Relaxed point defects in MgAl2GeN4 (I-42m)

Each is one defect in a periodic cell, named by the atoms that it adds and removes. Nearby atoms may have rearranged, and its site needn't be the most stable one. Unless it was free, the lattice is the bulk crystal's, which may come from another functional.

One interstitial Ge atom (Al20Ge11Mg10N40, charge +1, atomic moments summing to 0.6 μB), relaxed in r2SCAN:
81
Lattice="-4.5014 0 8.7158 -9.0028 4.5014 0 -6.7521 -6.7521 -4.3579" pbc="T T T"
Mg -15.758 -2.244 -4.327
N -8.02 -5.574 -3.222
N -10.057 -3.442 -3.166
N -12.469 -1.034 -3.113
Al -6.928 -4.528 -2.187
Al -13.528 -2.423 -2.191
Al -11.051 0.04 -2.241
Al -11.236 -4.511 -2.143
Al -8.996 -2.255 -2.146
Mg -13.489 0.021 -1.656
N -12.096 1.406 -1.5
N -14.837 -1.335 -1.312
N -7.788 1.191 -1.152
N -10.181 -5.689 -1.112
N -12.294 -3.312 -1.107
N -7.813 -3.301 -1.094
N -10.191 -1.19 -1.111
N -5.685 -1.196 -1.116
Mg -13.501 -4.502 0.044
Ge -15.769 -2.262 0.011
Ge -11.247 -2.254 0.037
Ge -6.745 -2.248 0.037
Mg -8.965 0.009 0.026
Mg -4.491 0.02 0.028
Ge -11.264 2.242 -0.005
Ge -6.736 2.22 -0.007
Mg -9.006 -4.499 0.061
Ge -13.21 0.295 0.65
N -10.169 1.2 1.136
N -7.81 3.252 1.107
N -14.711 -3.296 1.165
N -10.187 -3.279 1.196
N -16.791 -1.198 1.182
N -7.778 -1.189 1.181
N -3.302 -1.178 1.153
N -5.683 1.209 1.173
N -12.251 -1.31 1.349
N -5.8 -3.244 1.36
Al -11.25 -4.482 2.218
Al -17.995 -2.245 2.21
Al -8.979 -2.226 2.219
Al -11.178 0.042 2.237
Al -6.731 0.022 2.211
Al -2.264 -0.013 2.203
Al -9.012 2.263 2.171
Al -13.538 -2.313 2.265
Al -4.453 -2.186 2.267
Al -15.796 -0.028 2.273
N -10.048 -5.543 3.242
N -16.946 -3.437 3.241
N -7.938 1.105 3.197
N -10.076 3.43 3.229
N -12.453 -3.474 3.275
N -7.957 -3.435 3.283
N -14.553 -1.06 3.264
N -10.014 -1.031 3.259
N -5.531 -1.006 3.26
N -12.406 1.057 3.259
Ge -13.548 -4.508 4.376
Ge -9.014 -4.496 4.358
Mg -15.766 -2.256 4.417
Mg -11.236 -2.254 4.375
Mg -6.72 -2.224 4.413
Ge -13.432 -0.018 4.367
Ge -4.484 0.036 4.406
Ge -8.981 0.084 4.351
Mg -11.251 2.272 4.415
N -12.426 -1.083 5.54
N -7.906 -0.922 5.46
N -14.433 1.077 5.462
N -10.058 1.064 5.532
N -5.527 1.092 5.544
N -12.434 3.485 5.541
N -10.047 -3.463 5.606
Al -8.957 -2.043 6.465
Al -11.248 0.002 6.55
Al -6.715 0.039 6.567
Al -13.474 2.287 6.563
Al -9.012 2.26 6.554
N -5.672 -1.167 7.59
N -7.82 1.213 7.571

N in place of one Mg atom (Al20Ge10Mg9N41, charge +1), loosely relaxed in r2SCAN:
80
Lattice="-4.5014 0 8.7158 -9.0028 4.5014 0 -6.7521 -6.7521 -4.3579" pbc="T T T"
N -7.975 -5.483 -3.178
N -10.062 -3.448 -3.207
Al -11.256 -4.507 -2.185
Al -6.757 -4.51 -2.157
Al -13.514 -2.254 -2.156
Al -8.998 -2.26 -2.174
Al -11.218 0.008 -2.138
N -10.197 -5.713 -1.168
N -12.299 -3.306 -1.14
N -7.801 -3.304 -1.136
N -14.704 -1.193 -1.127
N -10.188 -1.213 -1.127
N -5.71 -1.199 -1.134
N -12.304 1.2 -1.144
N -7.8 1.195 -1.149
Mg -9.009 -4.515 -0.02
Ge -15.757 -2.259 -0.007
Ge -11.257 -2.256 0.002
Ge -6.757 -2.256 0.012
Mg -13.5 0.008 0.016
Mg -8.992 0 0.014
Mg -4.496 -0.002 0.008
Ge -6.755 2.236 0.001
Ge -11.234 2.268 0
N -14.71 -3.303 1.147
N -3.297 -1.206 1.146
N -10.202 1.203 1.144
N -5.702 1.189 1.148
N -10.207 -3.342 1.173
N -5.717 -3.311 1.165
N -16.835 -1.209 1.169
N -12.3 -1.211 1.153
N -7.812 -1.221 1.168
N -7.734 3.284 1.176
Al -11.395 -4.435 2.094
Al -17.93 -2.394 2.094
Al -2.225 -0.01 2.144
Al -9.013 2.277 2.145
Al -4.501 -2.255 2.175
Al -13.52 -2.241 2.173
Al -9.026 -2.25 2.184
Al -15.753 -0.019 2.183
Al -11.252 0.002 2.17
Al -6.761 -0.002 2.176
N -16.944 -3.471 3.215
N -7.991 -3.49 3.217
N -12.471 -3.446 3.215
N -14.563 -1.058 3.212
N -10.064 -1.057 3.206
N -5.556 -1.056 3.205
N -12.462 1.037 3.199
N -7.97 1.051 3.188
N -10.053 3.456 3.205
N -10.19 -5.702 3.379
N -10.918 -6.422 4.069
Ge -9.012 0.003 4.346
Ge -4.495 -0.003 4.332
Mg -11.253 2.228 4.324
Mg -6.78 2.244 4.326
Ge -13.518 -4.508 4.36
Mg -15.75 -2.261 4.361
Mg -11.265 -2.241 4.358
Mg -6.738 -2.239 4.373
Ge -13.502 -0.009 4.357
Ge -8.898 -4.399 4.521
N -10.066 -3.434 5.533
N -16.935 -1.062 5.54
N -12.456 -1.059 5.51
N -7.967 -1.048 5.496
N -14.551 1.035 5.504
N -10.059 1.048 5.502
N -5.558 1.04 5.487
N -12.456 3.442 5.49
Al -11.257 -0.004 6.537
Al -6.753 -0.006 6.54
Al -13.5 2.244 6.543
Al -8.992 2.228 6.529
Al -8.994 -2.217 6.57
N -5.752 -1.258 7.479
N -7.8 1.196 7.563

N in place of one Mg atom (Al20Ge10Mg9N41, charge +3), loosely relaxed in r2SCAN:
80
Lattice="-4.5014 0 8.7158 -9.0028 4.5014 0 -6.7521 -6.7521 -4.3579" pbc="T T T"
N -7.701 -5.927 -3.437
N -9.969 -3.568 -3.223
Al -11.281 -4.508 -2.208
Al -6.656 -4.535 -2.177
Al -8.983 -2.289 -2.196
Al -13.532 -2.167 -2.184
Al -11.226 0.008 -2.179
N -10.203 -5.708 -1.205
N -7.791 -3.381 -1.209
N -12.362 -3.303 -1.222
N -10.213 -1.246 -1.184
N -7.841 1.183 -1.163
N -14.702 -1.212 -1.107
N -5.718 -1.216 -1.144
N -12.23 1.271 -1.147
Ge -6.822 2.279 -0.102
Mg -13.522 -4.485 -0.008
Mg -9.01 -4.514 -0.018
Ge -15.766 -2.252 0.043
Ge -11.281 -2.269 -0.029
Ge -6.766 -2.294 -0.018
Mg -13.483 0.013 0.019
Mg -9.031 -0.044 -0.017
Mg -4.576 0.018 0.015
Ge -11.291 2.228 0.121
N -9.206 4.312 0.152
N -8.188 3.553 0.918
N -10.221 -3.322 1.119
N -5.718 -3.322 1.146
N -12.304 -1.219 1.147
N -7.825 -1.233 1.121
N -5.834 1.295 1.13
N -14.711 -3.303 1.178
N -16.83 -1.2 1.159
N -3.351 -1.194 1.161
N -10.218 1.167 1.166
Al -11.259 -4.502 2.16
Al -9.028 -2.266 2.162
Al -4.554 -2.27 2.194
Al -18.024 -2.245 2.172
Al -13.511 -2.241 2.195
Al -2.287 -0.096 2.22
Al -15.764 -0.018 2.184
Al -11.276 -0.041 2.214
Al -6.816 0.005 2.151
Al -9.12 2.228 2.227
N -10.078 -5.562 3.231
N -12.429 -3.466 3.212
N -7.988 -3.478 3.196
N -16.98 -3.424 3.214
N -10.039 -1.058 3.231
N -14.561 -1.047 3.24
N -5.587 -1.022 3.175
N -12.47 1.053 3.211
N -7.981 1.091 3.183
N -10.078 3.446 3.257
Ge -13.48 -4.548 4.262
Mg -6.771 -2.244 4.333
Ge -4.521 0 4.326
Ge -8.999 -4.503 4.379
Mg -15.73 -2.273 4.382
Mg -11.246 -2.253 4.381
Ge -13.514 0.016 4.379
Ge -8.998 0.01 4.372
Mg -11.283 2.227 4.393
N -10.025 -3.453 5.527
N -12.469 -1.054 5.508
N -16.948 -1.046 5.513
N -7.897 -1.027 5.539
N -10.061 1.04 5.526
N -14.561 1.116 5.54
N -5.548 1.059 5.489
N -12.478 3.474 5.503
Al -8.986 -2.216 6.546
Al -11.263 -0.029 6.533
Al -6.746 0.086 6.537
Al -13.449 2.269 6.536
Al -9.026 2.254 6.536
N -7.836 1.181 7.572
N -5.466 -0.945 7.908

N in place of one Mg atom (Al20Ge10Mg9N41, charge -1), loosely relaxed in r2SCAN:
80
Lattice="-4.5014 0 8.7158 -9.0028 4.5014 0 -6.7521 -6.7521 -4.3579" pbc="T T T"
N -8.002 -5.48 -3.232
N -10.076 -3.441 -3.223
Al -6.707 -4.562 -2.259
Al -11.265 -4.506 -2.192
Al -8.997 -2.273 -2.185
Al -13.576 -2.233 -2.245
Al -11.241 -0.011 -2.158
N -10.19 -5.713 -1.174
N -12.31 -3.292 -1.163
N -7.784 -3.329 -1.175
N -7.802 1.181 -1.159
N -14.727 -1.21 -1.12
N -10.186 -1.222 -1.134
N -5.703 -1.201 -1.149
N -12.325 1.166 -1.144
Mg -8.997 -4.515 -0.025
Ge -15.787 -2.252 0.008
Ge -11.258 -2.276 -0.003
Ge -6.754 -2.27 -0.019
Mg -13.513 -0.02 -0.001
Mg -9 -0.003 0.004
Mg -4.483 -0.018 -0.012
Ge -6.755 2.213 0.009
Ge -11.235 2.254 -0.031
N -14.727 -3.306 1.145
N -5.706 -3.314 1.145
N -12.304 -1.218 1.148
N -7.803 -1.218 1.14
N -3.299 -1.221 1.138
N -10.213 1.185 1.142
N -5.672 1.153 1.139
N -10.2 -3.341 1.171
N -16.856 -1.209 1.195
N -7.71 3.168 1.226
Al -2.224 -0.013 2.118
Al -9.012 2.25 2.15
Al -11.304 -4.512 2.187
Al -18.053 -2.289 2.222
Al -13.519 -2.254 2.164
Al -9.002 -2.255 2.178
Al -4.501 -2.258 2.167
Al -15.761 0 2.182
Al -11.258 -0.006 2.166
Al -6.751 -0.014 2.172
N -16.972 -3.465 3.215
N -12.473 -3.444 3.197
N -7.93 -3.43 3.211
N -14.563 -1.059 3.198
N -10.064 -1.062 3.196
N -5.548 -1.061 3.21
N -12.461 1.037 3.202
N -7.968 1.026 3.201
N -10.066 3.449 3.199
N -10.104 -5.527 3.371
Ge -13.537 -4.494 4.329
Ge -4.495 0.004 4.345
Mg -11.271 2.253 4.348
Mg -6.773 2.255 4.324
Ge -8.952 -4.437 4.418
Mg -15.773 -2.25 4.353
Mg -11.257 -2.257 4.35
Mg -6.732 -2.239 4.392
Ge -13.508 -0.013 4.356
Ge -9.012 -0.012 4.353
N -10.763 -6.187 4.555
N -10.038 -3.407 5.513
N -12.453 -1.068 5.499
N -16.935 -1.041 5.514
N -7.965 -1.044 5.504
N -14.544 1.025 5.509
N -10.074 1.046 5.493
N -5.557 1.054 5.491
N -12.464 3.453 5.512
Al -11.26 -0.01 6.531
Al -9.024 2.241 6.525
Al -8.99 -2.242 6.552
Al -6.733 -0.015 6.553
Al -13.521 2.262 6.568
N -5.778 -1.275 7.482
N -7.819 1.202 7.54

N in place of one Mg atom (Al20Ge10Mg9N41, charge -3), loosely relaxed in r2SCAN:
80
Lattice="-4.5014 0 8.7158 -9.0028 4.5014 0 -6.7521 -6.7521 -4.3579" pbc="T T T"
N -10.072 -3.401 -3.182
N -8.051 -5.439 -3.097
Al -11.243 -4.486 -2.152
Al -6.764 -4.511 -2.191
Al -8.98 -2.256 -2.153
Al -13.517 -2.232 -2.207
Al -11.202 0.032 -2.152
N -10.227 -5.675 -1.088
N -12.29 -3.266 -1.136
N -7.781 -3.28 -1.098
N -14.692 -1.175 -1.143
N -10.165 -1.183 -1.113
N -5.674 -1.199 -1.095
N -12.319 1.191 -1.106
N -7.725 1.163 -1.136
Mg -13.508 -4.486 -0.032
Mg -8.997 -4.495 0.031
Ge -15.751 -2.22 -0.011
Ge -11.225 -2.248 0.016
Ge -6.742 -2.232 0.045
Mg -13.519 0.004 0.025
Mg -8.99 0.049 0.02
Mg -4.425 0.004 0.022
Ge -6.732 2.273 0.032
Ge -11.384 2.31 0.132
N -14.713 -3.302 1.113
N -12.308 -1.21 1.147
N -10.178 -3.276 1.187
N -5.706 -3.295 1.199
N -16.778 -1.179 1.167
N -7.792 -1.172 1.181
N -10.225 1.218 1.163
N -5.664 1.183 1.177
N -7.72 3.269 1.192
N -3.412 -1.197 1.359
Al -8.99 2.325 2.113
Al -11.24 -4.522 2.232
Al -13.5 -2.297 2.154
Al -18.017 -2.228 2.209
Al -8.958 -2.245 2.228
Al -15.757 0.017 2.231
Al -11.25 -0.012 2.158
Al -6.738 0.011 2.228
Al -2.252 0.047 2.196
Al -4.577 -2.254 2.306
N -9.977 -5.483 3.162
N -16.96 -3.422 3.221
N -12.453 -3.444 3.218
N -14.546 -1.116 3.166
N -10.067 -1.048 3.193
N -12.449 0.998 3.203
N -7.983 1.071 3.196
N -10.023 3.491 3.183
N -7.882 -3.389 3.303
N -5.605 -1.045 3.329
Mg -11.212 2.263 4.245
Mg -11.212 -2.293 4.348
Ge -13.445 -0.133 4.313
Ge -9.046 0.034 4.341
Ge -13.509 -4.501 4.382
Ge -8.998 -4.508 4.365
Mg -15.764 -2.24 4.376
Ge -4.509 0.011 4.438
Mg -6.678 -2.173 4.682
N -14.439 0.873 5.437
N -12.31 3.451 5.42
N -10.042 -3.452 5.532
N -12.374 -1.117 5.517
N -16.927 -1.022 5.535
N -8.095 -0.977 5.53
N -10.098 1.095 5.485
N -5.567 1.121 5.521
Al -13.295 2.126 6.376
Al -11.198 -0.025 6.547
Al -9.044 2.301 6.523
Al -9.005 -2.243 6.567
Al -6.794 0.048 6.561
N -5.76 -1.528 6.725
N -7.877 1.317 7.558
N -6.095 -0.82 8.013

N in place of one Mg atom (Al20Ge10Mg9N41, charge -5), loosely relaxed in r2SCAN:
80
Lattice="-4.5014 0 8.7158 -9.0028 4.5014 0 -6.7521 -6.7521 -4.3579" pbc="T T T"
N -10.108 -3.442 -3.197
N -8.093 -5.526 -3.115
N -12.417 -1.183 -3.143
Al -13.557 -2.302 -2.256
Al -6.814 -4.555 -2.203
Al -9.027 -2.286 -2.152
Al -11.317 0.048 -2.237
Al -11.263 -4.507 -2.146
N -14.727 -1.269 -1.182
N -10.227 -1.18 -1.156
N -7.795 1.177 -1.159
N -10.232 -5.725 -1.099
N -12.339 -3.332 -1.133
N -5.688 -1.13 -1.064
N -7.904 -3.337 -1.043
N -12.284 1.194 -1.05
Ge -15.743 -2.326 -0.051
Mg -13.533 -0.03 -0.087
Ge -11.289 -2.255 -0.029
Ge -6.769 -2.264 -0.013
Mg -9.02 0.002 -0.026
Ge -6.766 2.233 0.017
Ge -11.219 2.26 0.027
Mg -9.056 -4.557 0.148
Mg -4.482 -0.004 0.068
N -14.718 -3.378 1.12
N -10.285 -3.273 1.145
N -5.655 -3.326 1.075
N -16.739 -1.299 1.108
N -12.364 -1.218 1.126
N -7.82 -1.165 1.113
N -3.305 -1.228 1.201
N -10.209 1.15 1.174
N -5.688 1.173 1.188
N -7.781 3.191 1.183
Al -17.965 -2.349 2.137
Al -9.005 -2.294 2.134
Al -15.74 -0.023 2.103
Al -9.004 2.228 2.137
Al -13.561 -2.281 2.154
Al -4.525 -2.294 2.175
Al -11.276 -0.062 2.163
Al -6.764 -0.036 2.183
Al -2.262 -0.01 2.195
Al -11.269 -4.521 2.263
N -10.088 -5.751 2.881
N -7.832 -3.401 2.952
N -16.923 -3.538 3.191
N -12.598 -3.459 3.18
N -14.574 -1.072 3.189
N -10.077 -1.108 3.21
N -5.575 -1.095 3.228
N -12.467 0.988 3.184
N -7.984 1.005 3.199
N -10.074 3.385 3.192
N -10.228 -4.743 3.898
Mg -11.199 -2.49 4.341
Mg -15.802 -2.259 4.341
Mg -11.273 2.186 4.316
Mg -6.769 2.201 4.33
Ge -13.527 -4.532 4.397
Mg -6.828 -2.342 4.401
Ge -13.498 -0.056 4.366
Ge -9.019 -0.046 4.356
Ge -4.53 -0.024 4.399
Ge -8.739 -4.074 4.76
N -12.439 3.369 5.442
N -12.442 -1.127 5.495
N -7.948 -0.987 5.533
N -14.485 1.025 5.506
N -10.085 1.015 5.489
N -5.612 1.044 5.49
N -10.231 -3.26 5.903
Al -11.257 -0.051 6.541
Al -8.993 2.175 6.531
Al -8.946 -2.228 6.6
Al -6.712 -0.01 6.588
Al -13.496 2.271 6.565
N -5.749 -1.275 7.528
N -7.82 1.159 7.594

N in place of one Mg atom (Al20Ge10Mg9N41, charge +2, atomic moments summing to 0.7 μB), loosely relaxed in r2SCAN:
80
Lattice="-4.5014 0 8.7158 -9.0028 4.5014 0 -6.7521 -6.7521 -4.3579" pbc="T T T"
N -15.552 -2.058 -4.211
N -7.582 -5.757 -3.395
N -9.94 -3.56 -3.219
Al -11.251 -4.506 -2.208
Al -8.958 -2.281 -2.183
Al -11.214 0.002 -2.16
Al -6.649 -4.497 -2.135
Al -13.487 -2.166 -2.132
N -10.167 -5.715 -1.228
N -7.783 -3.358 -1.162
N -12.316 -3.309 -1.189
N -10.182 -1.251 -1.152
N -12.299 1.201 -1.157
N -7.837 1.22 -1.162
N -14.693 -1.197 -1.07
N -5.712 -1.196 -1.127
Ge -6.813 2.315 -0.081
Mg -9.005 -4.529 -0.011
Ge -11.249 -2.285 0.003
Ge -6.754 -2.271 0.011
Mg -13.479 0.018 0.048
Mg -9.01 -0.013 0
Mg -4.54 0.032 0.016
Ge -11.264 2.261 -0.012
Ge -15.775 -2.253 0.052
N -8.008 3.669 0.963
N -12.28 -1.222 1.149
N -3.309 -1.19 1.131
N -10.21 1.219 1.128
N -5.812 1.301 1.133
N -10.213 -3.38 1.175
N -14.702 -3.304 1.168
N -5.723 -3.317 1.177
N -16.869 -1.218 1.205
N -7.826 -1.231 1.152
Al -2.215 -0.069 2.148
Al -11.309 -4.54 2.193
Al -18.036 -2.317 2.209
Al -9.031 -2.276 2.183
Al -13.496 -2.247 2.18
Al -4.514 -2.248 2.175
Al -15.77 -0.031 2.202
Al -11.249 0.004 2.172
Al -6.803 0.021 2.156
Al -9.086 2.306 2.151
N -12.424 -3.451 3.206
N -8.026 -3.527 3.218
N -16.939 -3.438 3.216
N -14.548 -1.066 3.216
N -10.051 -1.042 3.196
N -5.571 -1.02 3.172
N -12.455 1.054 3.197
N -7.984 1.124 3.151
N -10.06 3.465 3.238
N -10.242 -5.753 3.554
Ge -13.429 -4.56 4.279
Mg -6.77 -2.257 4.325
Ge -9.014 0.03 4.33
Ge -4.49 0.001 4.314
Mg -6.762 2.258 4.344
Mg -15.7 -2.282 4.383
Mg -11.234 -2.235 4.366
Ge -13.497 -0.004 4.352
Mg -11.265 2.243 4.366
Ge -8.982 -4.5 4.474
N -10.034 -3.426 5.543
N -16.909 -1.062 5.539
N -12.446 -1.05 5.511
N -7.955 -1.032 5.465
N -14.56 1.05 5.484
N -5.541 1.047 5.475
N -10.054 1.057 5.515
N -12.468 3.462 5.497
Al -8.985 -2.208 6.549
Al -11.254 0.001 6.542
Al -6.749 -0.005 6.497
Al -8.993 2.241 6.539
Al -13.525 2.257 6.507
N -5.755 -1.239 7.5
N -7.785 1.172 7.561

N in place of one Mg atom (Al20Ge10Mg9N41, charge -2, atomic moments summing to 0.7 μB), loosely relaxed in r2SCAN:
80
Lattice="-4.5014 0 8.7158 -9.0028 4.5014 0 -6.7521 -6.7521 -4.3579" pbc="T T T"
N -10.072 -3.399 -3.192
N -8.032 -5.462 -3.129
Al -11.247 -4.481 -2.167
Al -6.762 -4.515 -2.201
Al -8.993 -2.255 -2.153
Al -13.537 -2.24 -2.224
Al -11.235 -0.003 -2.152
N -12.298 -3.256 -1.158
N -14.701 -1.183 -1.152
N -10.219 -5.678 -1.121
N -7.781 -3.28 -1.117
N -10.18 -1.184 -1.122
N -5.655 -1.207 -1.112
N -7.73 1.148 -1.142
N -12.289 1.186 -1.099
N -1.73 -0.892 -0.654
Mg -13.513 -4.456 -0.045
Mg -9.002 -4.494 0.013
Ge -15.76 -2.225 -0.016
Ge -11.243 -2.245 0.008
Ge -6.735 -2.24 0.029
Mg -13.525 -0.016 0.016
Mg -8.987 0.022 0.016
Mg -4.417 0.008 0.008
Ge -6.742 2.267 0.023
Ge -11.4 2.189 0.238
N -14.715 -3.284 1.123
N -10.185 -3.268 1.163
N -5.705 -3.308 1.186
N -16.797 -1.189 1.153
N -12.31 -1.206 1.161
N -7.785 -1.181 1.17
N -10.205 1.159 1.219
N -5.661 1.185 1.158
N -7.746 3.253 1.181
N -3.418 -1.221 1.343
Al -8.978 2.3 2.144
Al -11.241 -4.496 2.211
Al -13.51 -2.275 2.176
Al -18.042 -2.232 2.198
Al -8.972 -2.249 2.204
Al -11.253 -0.051 2.217
Al -15.77 -0.002 2.204
Al -6.732 0.015 2.203
Al -2.241 0.034 2.179
Al -4.582 -2.266 2.299
N -10.006 -5.486 3.152
N -16.977 -3.429 3.205
N -12.451 -3.428 3.221
N -14.562 -1.084 3.202
N -10.043 -1.071 3.237
N -12.464 1 3.231
N -7.961 1.057 3.208
N -10.028 3.473 3.183
N -7.912 -3.419 3.253
N -5.602 -1.041 3.299
Ge -9.02 -4.516 4.348
Mg -11.203 2.247 4.266
Ge -13.501 -4.485 4.385
Mg -11.23 -2.284 4.378
Mg -15.781 -2.249 4.367
Ge -13.493 -0.078 4.36
Ge -8.992 0.007 4.364
Ge -4.506 0.028 4.399
Mg -6.74 -2.231 4.479
N -12.346 3.442 5.403
N -10.028 -3.445 5.535
N -12.416 -1.083 5.527
N -16.945 -1.025 5.518
N -7.972 -1.012 5.549
N -14.508 0.981 5.5
N -10.06 1.062 5.494
N -5.56 1.158 5.475
Al -13.293 2.138 6.401
Al -11.196 -0.032 6.548
Al -6.759 0.112 6.547
Al -9.036 2.304 6.523
Al -8.975 -2.249 6.567
N -5.438 -1.166 7.008
N -7.852 1.325 7.551

N in place of one Mg atom (Al20Ge10Mg9N41, charge -4, atomic moments summing to 0.5 μB), loosely relaxed in r2SCAN:
80
Lattice="-4.5014 0 8.7158 -9.0028 4.5014 0 -6.7521 -6.7521 -4.3579" pbc="T T T"
N -10.112 -3.435 -3.2
N -8.103 -5.512 -3.114
Al -6.778 -4.559 -2.257
Al -11.266 -4.508 -2.153
Al -13.543 -2.276 -2.249
Al -9.025 -2.285 -2.161
Al -11.271 0.026 -2.183
N -14.714 -1.24 -1.186
N -10.239 -5.728 -1.112
N -12.326 -3.312 -1.14
N -7.859 -3.333 -1.096
N -10.207 -1.192 -1.131
N -5.698 -1.141 -1.064
N -12.295 1.188 -1.068
N -7.797 1.181 -1.15
Ge -15.742 -2.296 -0.054
Mg -13.533 -0.026 -0.052
Ge -11.272 -2.269 -0.005
Ge -6.772 -2.27 -0.008
Mg -9.005 -0.002 0
Ge -6.764 2.245 0.016
Ge -11.22 2.263 0.019
Mg -9.043 -4.557 0.081
Mg -4.485 0.004 0.065
N -14.72 -3.356 1.113
N -5.69 -3.328 1.111
N -16.755 -1.271 1.113
N -12.348 -1.221 1.134
N -7.821 -1.202 1.14
N -10.254 -3.305 1.159
N -3.31 -1.233 1.191
N -10.208 1.163 1.172
N -5.695 1.173 1.183
N -7.761 3.215 1.19
Al -17.967 -2.374 2.114
Al -15.761 -0.024 2.143
Al -8.998 2.249 2.135
Al -13.559 -2.277 2.156
Al -9.014 -2.297 2.164
Al -4.525 -2.288 2.18
Al -11.272 -0.051 2.164
Al -6.762 -0.034 2.187
Al -2.264 -0.008 2.186
Al -11.272 -4.556 2.267
N -10.158 -5.868 2.877
N -7.873 -3.424 3.094
N -16.916 -3.532 3.189
N -12.585 -3.453 3.181
N -14.578 -1.068 3.194
N -10.077 -1.102 3.209
N -5.575 -1.093 3.225
N -12.472 0.989 3.185
N -7.987 1.007 3.195
N -10.067 3.406 3.191
N -10.301 -4.882 3.914
Mg -11.234 -2.421 4.339
Mg -15.798 -2.257 4.341
Mg -11.258 2.183 4.299
Mg -6.773 2.218 4.317
Ge -13.529 -4.527 4.389
Mg -6.78 -2.298 4.418
Ge -13.507 -0.049 4.368
Ge -9.015 -0.045 4.356
Ge -4.528 -0.021 4.396
Ge -8.821 -4.167 4.675
N -12.439 3.35 5.416
N -12.445 -1.111 5.502
N -7.952 -1.014 5.534
N -14.503 1.023 5.52
N -10.077 1.015 5.49
N -5.625 1.046 5.475
N -16.906 -1.112 5.563
N -10.138 -3.264 5.804
Al -11.259 -0.034 6.544
Al -8.987 2.186 6.525
Al -8.957 -2.196 6.632
Al -6.712 -0.008 6.584
Al -13.491 2.282 6.572
N -5.756 -1.275 7.523
N -7.821 1.162 7.585

N in place of one Al atom (Al19Ge10Mg10N41, charge +2), loosely relaxed in r2SCAN:
80
Lattice="-4.5014 0 8.7158 -9.0028 4.5014 0 -6.7521 -6.7521 -4.3579" pbc="T T T"
Mg -15.741 -2.244 -4.342
N -10.045 -3.459 -3.206
N -7.722 -5.372 -3.048
Al -11.284 -4.496 -2.188
N -6.747 -4.495 -2.179
Al -8.967 -2.27 -2.243
Al -13.535 -2.229 -2.242
Al -11.223 -0.008 -2.178
N -7.617 -3.532 -1.314
N -14.885 -0.958 -1.315
N -10.219 -5.686 -1.16
N -12.355 -3.26 -1.178
N -10.155 -1.251 -1.175
N -5.693 -1.211 -1.131
N -12.285 1.185 -1.14
N -7.795 1.205 -1.149
Mg -8.999 -4.523 -0.031
Ge -11.257 -2.254 -0.03
Ge -6.675 -2.31 -0.003
Ge -15.832 -2.185 -0.014
Mg -13.512 0.027 -0.009
Mg -8.988 -0.02 -0.017
Mg -4.478 0.022 0.011
Ge -11.231 2.25 0.012
Ge -6.749 2.252 -0.005
N -10.199 -3.318 1.099
N -14.707 -3.228 1.082
N -7.806 -1.29 1.095
N -12.308 -1.191 1.104
N -10.19 1.179 1.145
N -5.714 1.193 1.144
N -7.815 3.302 1.15
N -5.681 -3.323 1.19
N -16.831 -1.165 1.17
N -3.25 -1.161 1.159
Al -11.267 -4.507 2.135
Al -18.021 -2.257 2.178
Al -9.028 -2.282 2.172
Al -13.504 -2.213 2.151
Al -4.468 -2.241 2.201
Al -15.773 0.004 2.23
Al -11.25 -0.013 2.172
Al -6.755 -0.038 2.155
Al -2.234 0.026 2.242
Al -8.999 2.229 2.175
N -10.092 -5.564 3.196
N -16.948 -3.438 3.209
N -12.436 -3.419 3.171
N -10.061 -1.086 3.22
N -5.559 -1.066 3.204
N -14.55 -1.046 3.224
N -12.429 1.044 3.216
N -7.963 1.005 3.19
N -10.039 3.461 3.207
N -8.027 -3.461 3.281
Ge -4.516 -0.005 4.349
Mg -6.776 2.25 4.321
Ge -9.066 -4.576 4.38
Ge -13.447 -4.416 4.362
Mg -11.272 -2.263 4.369
Mg -6.759 -2.262 4.378
Mg -15.752 -2.244 4.364
Ge -13.49 0.008 4.365
Ge -9.007 -0.024 4.364
Mg -11.238 2.242 4.375
N -7.99 -1.096 5.534
N -16.964 -1.038 5.516
N -12.424 -1.05 5.513
N -5.58 1.046 5.483
N -14.541 1.05 5.517
N -10.016 1.053 5.53
N -12.454 3.456 5.495
N -10.292 -3.631 5.686
Al -11.237 0.012 6.549
Al -6.751 -0.01 6.54
Al -13.495 2.259 6.541
Al -8.979 2.285 6.535
Al -9.009 -2.277 6.611
N -5.695 -1.184 7.587
N -7.738 1.231 7.606
